Relaxed surfaces of LiBH4 (P42/m)

Miller indices refer to the conventional cell with roughly a = 7.0 Å, c = 4.3 Å. A slab's termination, or an adsorbate's site, needn't be the most stable one. Unless it was free, the lattice is the bulk crystal's, which may come from another functional.

A (301) slab (24 B, 96 H and 24 Li atoms), relaxed in r2SCAN with the first 64 atoms held:
144
Lattice="6.9534 0 0 0 14.5504 0 0 0 28.0944" pbc="T T F"
H 6.695 14.288 11.229
H 4.171 5.805 11.365
H 2.782 0.77 11.706
B 5.674 13.975 11.803
B 4.872 6.645 11.906
Li 2.354 6.673 11.854
H 5.6 12.766 11.943
Li 5.615 9.029 11.98
Li 1.338 13.845 12.043
B 2.081 1.68 12.117
H 1.353 10.109 12.079
Li 4.6 1.651 12.169
B 1.279 8.899 12.219
H 4.171 7.555 12.317
H 2.782 2.519 12.658
H 5.526 6.157 12.802
H 0.259 8.587 12.793
H 1.283 1.242 12.92
H 2.194 8.518 12.921
H 5.6 14.515 12.895
H 4.759 3.549 13.138
H 5.671 10.824 13.138
H 1.353 12.102 13.163
H 6.695 3.48 13.265
H 1.428 5.91 13.256
H 4.171 9.548 13.401
H 2.782 4.512 13.742
B 5.674 3.168 13.839
Li 2.354 10.415 13.89
B 4.872 10.387 13.942
H 5.6 1.958 13.979
Li 5.615 12.772 14.016
Li 1.338 3.037 14.079
H 1.353 13.852 14.115
B 2.081 5.422 14.153
Li 4.6 5.394 14.205
B 1.279 12.642 14.255
H 4.171 11.297 14.353
H 2.782 6.262 14.694
H 5.526 9.899 14.838
H 0.259 12.329 14.829
H 5.6 3.707 14.931
H 1.283 4.985 14.956
H 2.194 12.26 14.957
H 5.671 0.016 15.174
H 1.353 1.294 15.199
H 4.759 7.292 15.174
H 6.695 7.222 15.301
H 1.428 9.652 15.292
H 4.171 13.29 15.437
H 2.782 8.255 15.778
B 5.674 6.91 15.875
Li 2.354 14.158 15.926
H 5.6 5.7 16.015
B 4.872 14.13 15.978
Li 5.615 1.964 16.052
Li 1.338 6.78 16.115
H 1.353 3.044 16.151
Li 4.6 9.136 16.241
B 2.081 9.165 16.189
B 1.279 1.834 16.291
H 4.171 0.489 16.389
H 2.782 10.004 16.73
H 0.259 1.522 16.865
H 5.195 0.144 7.168
H 1.298 0.649 7.18
H 3.86 13.239 7.336
B 4.723 13.867 7.921
H 0.474 2.225 8.083
B 1.131 1.218 8.244
H 5.605 13.113 8.291
Li 2.408 14.014 8.307
Li 5.808 1.212 8.646
H 2.231 1.484 8.7
H 4.249 14.44 8.902
H 0.603 0.448 9.039
H 5.106 10.814 9.001
H 1.746 12.242 8.955
H 4.191 2.433 9.051
H 1.311 4.626 9.126
H 6.584 9.542 9.264
H 5.445 3.89 9.383
Li 2.294 3.056 9.794
B 5.669 10.129 9.824
B 4.843 2.982 9.921
Li 4.789 12.473 9.92
B 2.148 12.349 10.102
Li 1.015 10.354 10.241
B 1.279 5.052 10.267
H 0.796 6.168 10.252
H 4.874 9.316 10.256
H 2.957 11.466 10.342
H 2.643 13.44 10.307
H 5.647 2.195 10.407
H 2.403 5.066 10.722
Li 5.969 5.107 10.68
H 6.096 10.824 10.748
H 4.109 3.391 10.8
H 1.19 12.215 10.843
H 0.641 4.296 10.982
H 5.655 7.078 11.084
H 1.359 8.382 11.113
H 4.747 14.347 11.114
H 1.445 2.151 11.208
H 5.508 13.659 16.887
H 2.206 1.463 16.98
H 5.595 7.427 16.982
H 1.298 8.731 17.01
H 6.312 11.514 17.112
H 5.763 3.594 17.251
H 0.858 4.985 17.347
H 2.845 12.418 17.295
Li 0.984 10.702 17.414
H 4.55 10.743 17.372
H 1.306 13.614 17.687
H 4.31 2.369 17.788
H 3.997 4.343 17.753
H 2.08 6.493 17.838
H 6.157 9.641 17.842
B 5.675 10.757 17.828
Li 5.939 5.455 17.853
B 4.806 3.46 17.992
Li 2.164 3.336 18.174
B 2.111 12.827 18.173
B 1.284 5.68 18.271
Li 4.659 12.753 18.3
H 1.509 11.92 18.711
H 0.369 6.267 18.831
H 5.642 11.183 18.968
H 2.763 13.376 19.044
H 6.351 0.81 19.055
H 5.207 3.567 19.139
H 1.847 4.995 19.093
H 2.705 1.37 19.193
Li 1.145 0.046 19.448
H 4.722 14.326 19.395
Li 4.545 1.795 19.787
H 1.348 2.696 19.804
B 5.823 0.041 19.85
H 6.48 13.584 20.011
B 2.231 1.943 20.173
H 3.094 2.57 20.758
H 5.656 0.61 20.914
H 1.759 1.115 20.927
